Relaxed structures from a DFT study of HfO2 (P21/c); baddeleyite structure, axes a < b < c, β = 100°, in compression along [001]

They can include metastable forms, forms that only their symmetry keeps from distorting, and reference structures, such as a clean host or a free molecule. Many lattices were held, and may come from another functional.

The crystal (HfO2), relaxed in r2SCAN with its compressive strain held at 0.8% and its other strains free:
{"group": "P2_1/c", "cell": {"a": 5.108, "b": 5.195, "c": 5.239, "beta": 99.36}, "sites": [["Hf", "4e", 0.2766, 0.0416, 0.2079], ["O", "4e", 0.0737, 0.1583, 0.8369], ["O", "4e", 0.4477, 0.7415, 0.9811]]}

The crystal (HfO2), relaxed in r2SCAN with its compressive strain held at 2% and its other strains free:
{"group": "P2_1/c", "cell": {"a": 5.107, "b": 5.216, "c": 5.175, "beta": 99.11}, "sites": [["Hf", "4e", 0.2763, 0.0409, 0.208], ["O", "4e", 0.0775, 0.1501, 0.8291], ["O", "4e", 0.4479, 0.7408, 0.9832]]}

The crystal (HfO2), relaxed in r2SCAN with its compressive strain held at 4% and its other strains free:
{"group": "P2_1/c", "cell": {"a": 5.107, "b": 5.244, "c": 5.07, "beta": 98.58}, "sites": [["Hf", "4e", 0.2754, 0.0396, 0.209], ["O", "4e", 0.0827, 0.139, 0.8177], ["O", "4e", 0.4485, 0.7401, 0.986]]}

The crystal (HfO2), relaxed in r2SCAN with its compressive strain held at 6% and its other strains free:
{"group": "P2_1/c", "cell": {"a": 5.109, "b": 5.267, "c": 4.964, "beta": 97.93}, "sites": [["Hf", "4e", 0.2259, 0.5383, 0.7891], ["O", "4e", 0.0507, 0.2399, 0.0118], ["O", "4e", 0.4128, 0.6301, 0.1923]]}

The crystal (HfO2), relaxed in r2SCAN with its compressive strain held at 8% and its other strains free:
{"group": "P2_1/c", "cell": {"a": 5.112, "b": 5.288, "c": 4.858, "beta": 97.12}, "sites": [["Hf", "4e", 0.2274, 0.5369, 0.7863], ["O", "4e", 0.0498, 0.24, 0.0098], ["O", "4e", 0.4083, 0.6221, 0.2018]]}

The crystal (HfO2), relaxed in r2SCAN with its compressive strain held at 10% and its other strains free:
{"group": "P2_1/c", "cell": {"a": 5.116, "b": 5.306, "c": 4.753, "beta": 96.09}, "sites": [["Hf", "4e", 0.2708, 0.0355, 0.2178], ["O", "4e", 0.0962, 0.1154, 0.7892], ["O", "4e", 0.4511, 0.7406, 0.9923]]}

The crystal (HfO2), relaxed in r2SCAN with its compressive strain held at 12% and its other strains free:
{"group": "P2_1/c", "cell": {"a": 5.119, "b": 5.321, "c": 4.647, "beta": 94.58}, "sites": [["Hf", "4e", 0.2312, 0.5339, 0.7751], ["O", "4e", 0.0483, 0.242, 0.0052], ["O", "4e", 0.3986, 0.6091, 0.2212]]}

The crystal (HfO2), relaxed in r2SCAN with its compressive strain held at 14% and its other strains free:
{"group": "P2_1/c", "cell": {"a": 5.124, "b": 5.332, "c": 4.542, "beta": 92.37}, "sites": [["Hf", "4e", 0.2333, 0.5324, 0.2634], ["O", "4e", 0.0476, 0.2453, 0.5025], ["O", "4e", 0.3931, 0.603, 0.7354]]}

The crystal (HfO2), relaxed in r2SCAN with its compressive strain held at 16% and its other strains free:
{"group": "P2_1/c", "cell": {"a": 5.148, "b": 5.348, "c": 4.436, "beta": 90.09}, "sites": [["Hf", "4e", 0.2346, 0.5316, 0.2505], ["O", "4e", 0.0468, 0.2498, 0.4999], ["O", "4e", 0.39, 0.5999, 0.7494]]}

The crystal (HfO2), relaxed in r2SCAN with its compressive strain held at 18% and its other strains free:
{"group": "P2_1/c", "cell": {"a": 5.181, "b": 5.373, "c": 4.33, "beta": 90.0}, "sites": [["Hf", "4e", 0.2354, 0.5309, 0.2501], ["O", "4e", 0.046, 0.25, 0.4996], ["O", "4e", 0.388, 0.598, 0.75]]}

The crystal (HfO2), relaxed in r2SCAN with its compressive strain held at 17% and its other strains free:
{"group": "P2_1/c", "cell": {"a": 5.168, "b": 5.357, "c": 4.383, "beta": 90.03}, "sites": [["Hf", "4e", 0.2351, 0.0312, 0.2502], ["O", "4e", 0.0462, 0.7499, 0.4997], ["O", "4e", 0.3889, 0.0985, 0.7499]]}

The crystal (HfO2), relaxed in r2SCAN with its compressive strain held at 16.5% and its other strains free:
{"group": "P2_1/c", "cell": {"a": 5.158, "b": 5.352, "c": 4.41, "beta": 90.02}, "sites": [["Hf", "4e", 0.2651, 0.5314, 0.7499], ["O", "4e", 0.1106, 0.5991, 0.2501], ["O", "4e", 0.4535, 0.25, 0.5001]]}

The crystal (HfO2), relaxed in r2SCAN with its compressive strain held at 20% and its other strains free:
{"group": "P2_1/c", "cell": {"a": 5.217, "b": 5.4, "c": 4.225, "beta": 90.03}, "sites": [["Hf", "4e", 0.2641, 0.5304, 0.7499], ["O", "4e", 0.113, 0.5969, 0.2503], ["O", "4e", 0.4552, 0.2499, 0.9993]]}

The crystal (HfO2), relaxed in r2SCAN with its compressive strain held at 22% and its other strains free:
{"group": "P2_1/c", "cell": {"a": 5.256, "b": 5.426, "c": 4.119, "beta": 90.02}, "sites": [["Hf", "4e", 0.2637, 0.0298, 0.2498], ["O", "4e", 0.1142, 0.0955, 0.7502], ["O", "4e", 0.4564, 0.7498, 0.0003]]}

The crystal (HfO2), relaxed in r2SCAN with its compressive strain held at 24% and its other strains free:
{"group": "P2_1/c", "cell": {"a": 5.299, "b": 5.459, "c": 4.013, "beta": 90.07}, "sites": [["Hf", "4e", 0.2362, 0.0289, 0.7504], ["O", "4e", 0.0418, 0.75, 0.9998], ["O", "4e", 0.3858, 0.0949, 0.2495]]}

The crystal (HfO2), relaxed in r2SCAN with its compressive strain held at 26% and its other strains free, with forces of up to 0.13 eV/Å left:
{"group": "P2_1/c", "cell": {"a": 5.364, "b": 5.537, "c": 3.908, "beta": 90.01}, "sites": [["Hf", "4e", 0.2618, 0.5272, 0.25], ["O", "4e", 0.1154, 0.5948, 0.7494], ["O", "4e", 0.4613, 0.2498, 0.9998]]}

The crystal (HfO2), relaxed in r2SCAN with its compressive strain held at 25% and its other strains free:
{"group": "P2_1/c", "cell": {"a": 5.327, "b": 5.494, "c": 3.961, "beta": 90.08}, "sites": [["Hf", "4e", 0.2634, 0.0283, 0.2495], ["O", "4e", 0.1148, 0.0948, 0.7508], ["O", "4e", 0.4591, 0.7499, 0.9996]]}

The crystal (HfO2), relaxed in r2SCAN with its compressive strain held at 25.5% and its other strains free:
{"group": "P2_1/c", "cell": {"a": 5.342, "b": 5.52, "c": 3.934, "beta": 90.02}, "sites": [["Hf", "4e", 0.2372, 0.0281, 0.2502], ["O", "4e", 0.0404, 0.7497, 0.5001], ["O", "4e", 0.3847, 0.0946, 0.7501]]}

The crystal (HfO2), relaxed in r2SCAN with its compressive strain held at 28% and its other strains free:
{"group": "P2_1/c", "cell": {"a": 5.452, "b": 5.63, "c": 3.802, "beta": 90.02}, "sites": [["Hf", "4e", 0.2601, 0.527, 0.7497], ["O", "4e", 0.1162, 0.5944, 0.2497], ["O", "4e", 0.4636, 0.2494, 0.4997]]}

The crystal (HfO2), relaxed in r2SCAN with its compressive strain held at 30% and its other strains free:
{"group": "P2_1/c", "cell": {"a": 5.535, "b": 5.712, "c": 3.697, "beta": 90.05}, "sites": [["Hf", "4e", 0.2598, 0.026, 0.25], ["O", "4e", 0.115, 0.096, 0.75], ["O", "4e", 0.4662, 0.7495, 0.4993]]}

The crystal (HfO2), relaxed in r2SCAN with its compressive strain held at 27% and its other strains free:
{"group": "P2_1/c", "cell": {"a": 5.408, "b": 5.586, "c": 3.855, "beta": 90.03}, "sites": [["Hf", "4e", 0.239, 0.0271, 0.7503], ["O", "4e", 0.0376, 0.7495, 0.0002], ["O", "4e", 0.384, 0.0945, 0.25]]}

The crystal (HfO2), relaxed in PBEsol with its compressive strain held at 0.8% and its other strains free:
{"group": "P2_1/c", "cell": {"a": 5.095, "b": 5.193, "c": 5.223, "beta": 99.47}, "sites": [["Hf", "4e", 0.2227, 0.5425, 0.2921], ["O", "4e", 0.0529, 0.2412, 0.518], ["O", "4e", 0.4256, 0.6561, 0.665]]}

The crystal (HfO2), relaxed in PBEsol with its compressive strain held at 2% and its other strains free:
{"group": "P2_1/c", "cell": {"a": 5.095, "b": 5.212, "c": 5.16, "beta": 99.19}, "sites": [["Hf", "4e", 0.2231, 0.5417, 0.2918], ["O", "4e", 0.0528, 0.2405, 0.5161], ["O", "4e", 0.4219, 0.6484, 0.6724]]}

The crystal (HfO2), relaxed in PBEsol with its compressive strain held at 4% and its other strains free:
{"group": "P2_1/c", "cell": {"a": 5.094, "b": 5.239, "c": 5.055, "beta": 98.63}, "sites": [["Hf", "4e", 0.2758, 0.0402, 0.2092], ["O", "4e", 0.0834, 0.1373, 0.8164], ["O", "4e", 0.4478, 0.7399, 0.9866]]}

The crystal (HfO2), relaxed in PBEsol with its compressive strain held at 6% and its other strains free:
{"group": "P2_1/c", "cell": {"a": 5.097, "b": 5.263, "c": 4.949, "beta": 97.93}, "sites": [["Hf", "4e", 0.2744, 0.0388, 0.2112], ["O", "4e", 0.0881, 0.1286, 0.8066], ["O", "4e", 0.4487, 0.7397, 0.9887]]}

The crystal (HfO2), relaxed in PBEsol with its compressive strain held at 8% and its other strains free:
{"group": "P2_1/c", "cell": {"a": 5.1, "b": 5.283, "c": 4.844, "beta": 97.06}, "sites": [["Hf", "4e", 0.2727, 0.0373, 0.2142], ["O", "4e", 0.0928, 0.1208, 0.7973], ["O", "4e", 0.4497, 0.7399, 0.9907]]}

The crystal (HfO2), relaxed in PBEsol with its compressive strain held at 10% and its other strains free:
{"group": "P2_1/c", "cell": {"a": 5.105, "b": 5.299, "c": 4.739, "beta": 95.98}, "sites": [["Hf", "4e", 0.2292, 0.5358, 0.2815], ["O", "4e", 0.0493, 0.2406, 0.5071], ["O", "4e", 0.4025, 0.6138, 0.7118]]}

The crystal (HfO2), relaxed in PBEsol with its compressive strain held at 12% and its other strains free:
{"group": "P2_1/c", "cell": {"a": 5.11, "b": 5.314, "c": 4.633, "beta": 94.47}, "sites": [["Hf", "4e", 0.2312, 0.5342, 0.2744], ["O", "4e", 0.0486, 0.242, 0.5047], ["O", "4e", 0.3972, 0.6074, 0.7222]]}

The crystal (HfO2), relaxed in PBEsol with its compressive strain held at 14% and its other strains free:
{"group": "P2_1/c", "cell": {"a": 5.116, "b": 5.322, "c": 4.528, "beta": 91.97}, "sites": [["Hf", "4e", 0.2335, 0.5325, 0.2612], ["O", "4e", 0.0476, 0.2459, 0.5019], ["O", "4e", 0.3915, 0.6012, 0.7378]]}

The crystal (HfO2), relaxed in PBEsol with its compressive strain held at 16% and its other strains free:
{"group": "P2_1/c", "cell": {"a": 5.143, "b": 5.339, "c": 4.423, "beta": 90.01}, "sites": [["Hf", "4e", 0.2348, 0.0317, 0.7501], ["O", "4e", 0.0466, 0.75, 0.0001], ["O", "4e", 0.3887, 0.0985, 0.2499]]}

The crystal (HfO2), relaxed in PBEsol with its compressive strain held at 13% and its other strains free:
{"group": "P2_1/c", "cell": {"a": 5.111, "b": 5.318, "c": 4.581, "beta": 93.44}, "sites": [["Hf", "4e", 0.2324, 0.5332, 0.2692], ["O", "4e", 0.0481, 0.2434, 0.5035], ["O", "4e", 0.3942, 0.6041, 0.7286]]}

The crystal (HfO2), relaxed in PBEsol with its compressive strain held at 13.5% and its other strains free:
{"group": "P2_1/c", "cell": {"a": 5.113, "b": 5.319, "c": 4.554, "beta": 92.68}, "sites": [["Hf", "4e", 0.2329, 0.5328, 0.2651], ["O", "4e", 0.0479, 0.2447, 0.5027], ["O", "4e", 0.3928, 0.6027, 0.7332]]}

The crystal (HfO2), relaxed in PBEsol with its compressive strain held at 15% and its other strains free:
{"group": "P2_1/c", "cell": {"a": 5.127, "b": 5.327, "c": 4.475, "beta": 90.25}, "sites": [["Hf", "4e", 0.2344, 0.0318, 0.7514], ["O", "4e", 0.0469, 0.7494, 0.0001], ["O", "4e", 0.3896, 0.099, 0.2483]]}

The crystal (HfO2), relaxed in PBEsol with its compressive strain held at 15.5% and its other strains free:
{"group": "P2_1/c", "cell": {"a": 5.134, "b": 5.333, "c": 4.449, "beta": 90.12}, "sites": [["Hf", "4e", 0.2346, 0.5317, 0.7506], ["O", "4e", 0.0468, 0.2498, 0], ["O", "4e", 0.3891, 0.5987, 0.2495]]}

The crystal (HfO2), relaxed in PBEsol with its compressive strain held at 15.25% and its other strains free:
{"group": "P2_1/c", "cell": {"a": 5.131, "b": 5.331, "c": 4.462, "beta": 90.08}, "sites": [["Hf", "4e", 0.2344, 0.0318, 0.7504], ["O", "4e", 0.0471, 0.7498, 0.0001], ["O", "4e", 0.3894, 0.0991, 0.2496]]}

The crystal (HfO2), relaxed in PBEsol with its compressive strain held at 14.5% and its other strains free:
{"group": "P2_1/c", "cell": {"a": 5.119, "b": 5.323, "c": 4.502, "beta": 90.82}, "sites": [["Hf", "4e", 0.234, 0.5321, 0.7547], ["O", "4e", 0.0473, 0.2483, 0.0008], ["O", "4e", 0.3903, 0.6, 0.2449]]}

The crystal (HfO2), relaxed in PBEsol with its compressive strain held at 18% and its other strains free:
{"group": "P2_1/c", "cell": {"a": 5.179, "b": 5.364, "c": 4.317, "beta": 90.01}, "sites": [["Hf", "4e", 0.2644, 0.5311, 0.75], ["O", "4e", 0.1128, 0.5969, 0.25], ["O", "4e", 0.4544, 0.2499, 0.4999]]}

The crystal (HfO2), relaxed in PBEsol with its compressive strain held at 20% and its other strains free:
{"group": "P2_1/c", "cell": {"a": 5.215, "b": 5.387, "c": 4.212, "beta": 90.01}, "sites": [["Hf", "4e", 0.2363, 0.5306, 0.2501], ["O", "4e", 0.0444, 0.25, 0.9999], ["O", "4e", 0.3857, 0.5952, 0.75]]}

The crystal (HfO2), relaxed in PBEsol with its compressive strain held at 22% and its other strains free:
{"group": "P2_1/c", "cell": {"a": 5.252, "b": 5.421, "c": 4.107, "beta": 90.07}, "sites": [["Hf", "4e", 0.2361, 0.0293, 0.7503], ["O", "4e", 0.0428, 0.7499, 0.0001], ["O", "4e", 0.3852, 0.0951, 0.2503]]}

The crystal (HfO2), relaxed in PBEsol with its compressive strain held at 24% and its other strains free:
{"group": "P2_1/c", "cell": {"a": 5.301, "b": 5.479, "c": 4.002, "beta": 90.02}, "sites": [["Hf", "4e", 0.2373, 0.5292, 0.2499], ["O", "4e", 0.0412, 0.2497, 0.0001], ["O", "4e", 0.3843, 0.5936, 0.7504]]}

The crystal (HfO2), relaxed in PBEsol with its compressive strain held at 26% and its other strains free:
{"group": "P2_1/c", "cell": {"a": 5.378, "b": 5.566, "c": 3.896, "beta": 90.04}, "sites": [["Hf", "4e", 0.2397, 0.0279, 0.7504], ["O", "4e", 0.0382, 0.7494, 0.9997], ["O", "4e", 0.3826, 0.0936, 0.2504]]}

The crystal (HfO2), relaxed in PBEsol with its compressive strain held at 28% and its other strains free:
{"group": "P2_1/c", "cell": {"a": 5.457, "b": 5.649, "c": 3.791, "beta": 90.07}, "sites": [["Hf", "4e", 0.2596, 0.0274, 0.2497], ["O", "4e", 0.1168, 0.0944, 0.7497], ["O", "4e", 0.4642, 0.7499, 0.4999]]}

The crystal (HfO2), relaxed in PBEsol with its compressive strain held at 25% and its other strains free:
{"group": "P2_1/c", "cell": {"a": 5.335, "b": 5.523, "c": 3.949, "beta": 90.03}, "sites": [["Hf", "4e", 0.2383, 0.0282, 0.7503], ["O", "4e", 0.0398, 0.7496, 0.9998], ["O", "4e", 0.3832, 0.0938, 0.2501]]}

The crystal (HfO2), relaxed in PBEsol with its compressive strain held at 27% and its other strains free:
{"group": "P2_1/c", "cell": {"a": 5.418, "b": 5.609, "c": 3.844, "beta": 90.0}, "sites": [["Hf", "4e", 0.2596, 0.5275, 0.7499], ["O", "4e", 0.1176, 0.5937, 0.2499], ["O", "4e", 0.4631, 0.2497, 0.5002]]}

The crystal (HfO2), relaxed in PBEsol with its compressive strain held at 30% and its other strains free:
{"group": "P2_1/c", "cell": {"a": 5.54, "b": 5.726, "c": 3.686, "beta": 90.02}, "sites": [["Hf", "4e", 0.259, 0.0259, 0.2497], ["O", "4e", 0.1146, 0.097, 0.75], ["O", "4e", 0.4676, 0.7499, 0.0001]]}

The crystal (HfO2), relaxed in RPBE with its compressive strain held at 0.8% and its other strains free:
{"group": "P2_1/c", "cell": {"a": 5.202, "b": 5.253, "c": 5.35, "beta": 99.68}, "sites": [["Hf", "4e", 0.2247, 0.5433, 0.292], ["O", "4e", 0.0495, 0.2426, 0.5233], ["O", "4e", 0.4325, 0.67, 0.6528]]}

The crystal (HfO2), relaxed in RPBE with its compressive strain held at 2% and its other strains free:
{"group": "P2_1/c", "cell": {"a": 5.205, "b": 5.275, "c": 5.285, "beta": 99.52}, "sites": [["Hf", "4e", 0.2246, 0.5427, 0.7923], ["O", "4e", 0.0498, 0.2419, 0.0206], ["O", "4e", 0.4291, 0.6622, 0.1603]]}

The crystal (HfO2), relaxed in RPBE with its compressive strain held at 4% and its other strains free:
{"group": "P2_1/c", "cell": {"a": 5.207, "b": 5.308, "c": 5.178, "beta": 99.16}, "sites": [["Hf", "4e", 0.225, 0.5414, 0.7923], ["O", "4e", 0.0497, 0.2409, 0.017], ["O", "4e", 0.4237, 0.65, 0.1724]]}

The crystal (HfO2), relaxed in RPBE with its compressive strain held at 6% and its other strains free:
{"group": "P2_1/c", "cell": {"a": 5.209, "b": 5.335, "c": 5.07, "beta": 98.67}, "sites": [["Hf", "4e", 0.2259, 0.5401, 0.2913], ["O", "4e", 0.0492, 0.2403, 0.5143], ["O", "4e", 0.4188, 0.6394, 0.6835]]}

The crystal (HfO2), relaxed in RPBE with its compressive strain held at 8% and its other strains free:
{"group": "P2_1/c", "cell": {"a": 5.211, "b": 5.359, "c": 4.962, "beta": 98.04}, "sites": [["Hf", "4e", 0.2271, 0.5386, 0.2894], ["O", "4e", 0.0486, 0.24, 0.5119], ["O", "4e", 0.4143, 0.6305, 0.6936]]}

The crystal (HfO2), relaxed in RPBE with its compressive strain held at 10% and its other strains free:
{"group": "P2_1/c", "cell": {"a": 5.213, "b": 5.381, "c": 4.854, "beta": 97.18}, "sites": [["Hf", "4e", 0.2286, 0.537, 0.7865], ["O", "4e", 0.048, 0.2402, 0.0096], ["O", "4e", 0.4098, 0.6227, 0.2031]]}

The crystal (HfO2), relaxed in RPBE with its compressive strain held at 12% and its other strains free:
{"group": "P2_1/c", "cell": {"a": 5.217, "b": 5.399, "c": 4.746, "beta": 96.1}, "sites": [["Hf", "4e", 0.2303, 0.5354, 0.7821], ["O", "4e", 0.0474, 0.2408, 0.0074], ["O", "4e", 0.4053, 0.616, 0.2121]]}

The crystal (HfO2), relaxed in RPBE with its compressive strain held at 14% and its other strains free:
{"group": "P2_1/c", "cell": {"a": 5.22, "b": 5.416, "c": 4.638, "beta": 94.65}, "sites": [["Hf", "4e", 0.232, 0.5341, 0.2752], ["O", "4e", 0.047, 0.2419, 0.5053], ["O", "4e", 0.3999, 0.6096, 0.7219]]}

The crystal (HfO2), relaxed in RPBE with its compressive strain held at 16% and its other strains free:
{"group": "P2_1/c", "cell": {"a": 5.223, "b": 5.426, "c": 4.53, "beta": 92.26}, "sites": [["Hf", "4e", 0.2339, 0.5324, 0.2626], ["O", "4e", 0.0466, 0.2454, 0.5024], ["O", "4e", 0.3941, 0.6036, 0.7368]]}

The crystal (HfO2), relaxed in RPBE with its compressive strain held at 18% and its other strains free:
{"group": "P2_1/c", "cell": {"a": 5.246, "b": 5.445, "c": 4.423, "beta": 90.02}, "sites": [["Hf", "4e", 0.2353, 0.5314, 0.2501], ["O", "4e", 0.0459, 0.2498, 0.4997], ["O", "4e", 0.3908, 0.6004, 0.75]]}

The crystal (HfO2), relaxed in RPBE with its compressive strain held at 20% and its other strains free:
{"group": "P2_1/c", "cell": {"a": 5.284, "b": 5.474, "c": 4.315, "beta": 90.0}, "sites": [["Hf", "4e", 0.2356, 0.5311, 0.2497], ["O", "4e", 0.0448, 0.2495, 0.0003], ["O", "4e", 0.3889, 0.5985, 0.7504]]}

The crystal (HfO2), relaxed in RPBE with its compressive strain held at 19% and its other strains free:
{"group": "P2_1/c", "cell": {"a": 5.266, "b": 5.457, "c": 4.369, "beta": 90.02}, "sites": [["Hf", "4e", 0.2356, 0.0312, 0.2501], ["O", "4e", 0.0453, 0.75, 0.0001], ["O", "4e", 0.3898, 0.0992, 0.7499]]}

The crystal (HfO2), relaxed in RPBE with its compressive strain held at 22% and its other strains free:
{"group": "P2_1/c", "cell": {"a": 5.321, "b": 5.504, "c": 4.207, "beta": 90.05}, "sites": [["Hf", "4e", 0.2359, 0.0305, 0.2504], ["O", "4e", 0.0436, 0.7487, 0.4993], ["O", "4e", 0.3875, 0.0972, 0.7495]]}

The crystal (HfO2), relaxed in RPBE with its compressive strain held at 26% and its other strains free:
{"group": "P2_1/c", "cell": {"a": 5.419, "b": 5.609, "c": 3.991, "beta": 90.1}, "sites": [["Hf", "4e", 0.2374, 0.0285, 0.7517], ["O", "4e", 0.0402, 0.7456, 0.9986], ["O", "4e", 0.3851, 0.0949, 0.2501]]}

The crystal (HfO2), relaxed in RPBE with its compressive strain held at 28% and its other strains free:
{"group": "P2_1/c", "cell": {"a": 5.501, "b": 5.715, "c": 3.883, "beta": 90.03}, "sites": [["Hf", "4e", 0.2396, 0.5279, 0.7479], ["O", "4e", 0.0379, 0.2411, 0.503], ["O", "4e", 0.3838, 0.5948, 0.2486]]}

The crystal (HfO2), relaxed in RPBE with its compressive strain held at 30% and its other strains free:
{"group": "P2_1/c", "cell": {"a": 5.586, "b": 5.796, "c": 3.775, "beta": 90.06}, "sites": [["Hf", "4e", 0.24, 0.5275, 0.2491], ["O", "4e", 0.0355, 0.2454, 0], ["O", "4e", 0.3842, 0.5945, 0.7497]]}

The crystal (HfO2), relaxed in RPBE with its compressive strain held at 27% and its other strains free:
{"group": "P2_1/c", "cell": {"a": 5.462, "b": 5.672, "c": 3.937, "beta": 90.03}, "sites": [["Hf", "4e", 0.2387, 0.0284, 0.7522], ["O", "4e", 0.0394, 0.742, 0.9976], ["O", "4e", 0.3841, 0.0946, 0.2506]]}

The crystal (HfO2), relaxed in RPBE with its compressive strain held at 26% and its other strains free:
{"group": "P2_1/c", "cell": {"a": 5.415, "b": 5.721, "c": 3.991, "beta": 90.21}, "sites": [["Hf", "4e", 0.2383, 0.0299, 0.7554], ["O", "4e", 0.0476, 0.715, 0.9849], ["O", "4e", 0.3889, 0.1027, 0.2524]]}

The crystal (HfO2), relaxed in RPBE with its compressive strain held at 25% and its other strains free, with forces of up to 0.12 eV/Å left:
{"group": "P2_1/c", "cell": {"a": 5.39, "b": 5.575, "c": 4.045, "beta": 90.05}, "sites": [["Hf", "4e", 0.2373, 0.0288, 0.7508], ["O", "4e", 0.0412, 0.747, 0.9992], ["O", "4e", 0.3855, 0.0949, 0.25]]}

The crystal (HfO2), relaxed in RPBE with its compressive strain held at 24.5% and its other strains free:
{"group": "P2_1/c", "cell": {"a": 5.375, "b": 5.557, "c": 4.072, "beta": 90.03}, "sites": [["Hf", "4e", 0.2363, 0.0291, 0.7507], ["O", "4e", 0.0419, 0.7475, 0.9994], ["O", "4e", 0.3862, 0.0956, 0.2502]]}

The crystal (HfO2), relaxed in RPBE with its compressive strain held at 25.5% and its other strains free:
{"group": "P2_1/c", "cell": {"a": 5.402, "b": 5.602, "c": 4.018, "beta": 90.04}, "sites": [["Hf", "4e", 0.2372, 0.0284, 0.7512], ["O", "4e", 0.0409, 0.7463, 0.999], ["O", "4e", 0.3848, 0.0945, 0.2501]]}

The crystal (HfO2), relaxed in RPBE with its compressive strain held at 25.5% and its other strains free:
{"group": "P2_1/c", "cell": {"a": 5.402, "b": 5.669, "c": 4.018, "beta": 90.23}, "sites": [["Hf", "4e", 0.2376, 0.0301, 0.2555], ["O", "4e", 0.0449, 0.7212, 0.4924], ["O", "4e", 0.3883, 0.1008, 0.7518]]}

The crystal (HfO2), relaxed in RPBE with its compressive strain held at 25% and its other strains free:
{"group": "P2_1/c", "cell": {"a": 5.391, "b": 5.626, "c": 4.045, "beta": 90.24}, "sites": [["Hf", "4e", 0.2373, 0.0298, 0.2553], ["O", "4e", 0.0445, 0.7257, 0.4927], ["O", "4e", 0.3878, 0.0995, 0.7514]]}

The crystal (HfO2), relaxed in RPBE with its compressive strain held at 24.5% and its other strains free:
{"group": "P2_1/c", "cell": {"a": 5.378, "b": 5.59, "c": 4.072, "beta": 90.23}, "sites": [["Hf", "4e", 0.2368, 0.0297, 0.7547], ["O", "4e", 0.0437, 0.7308, 0.9944], ["O", "4e", 0.3874, 0.0982, 0.2508]]}

The crystal (HfO2), relaxed in RPBE with its compressive strain held at 23.75% and its other strains free:
{"group": "P2_1/c", "cell": {"a": 5.358, "b": 5.534, "c": 4.112, "beta": 90.03}, "sites": [["Hf", "4e", 0.2361, 0.0296, 0.7504], ["O", "4e", 0.0425, 0.7482, 0.9995], ["O", "4e", 0.3867, 0.0961, 0.2501]]}

The crystal (HfO2), relaxed in RPBE with its compressive strain held at 24% and its other strains free:
{"group": "P2_1/c", "cell": {"a": 5.363, "b": 5.544, "c": 4.099, "beta": 90.09}, "sites": [["Hf", "4e", 0.2361, 0.0294, 0.7519], ["O", "4e", 0.0425, 0.7431, 0.9983], ["O", "4e", 0.3868, 0.0962, 0.2502]]}
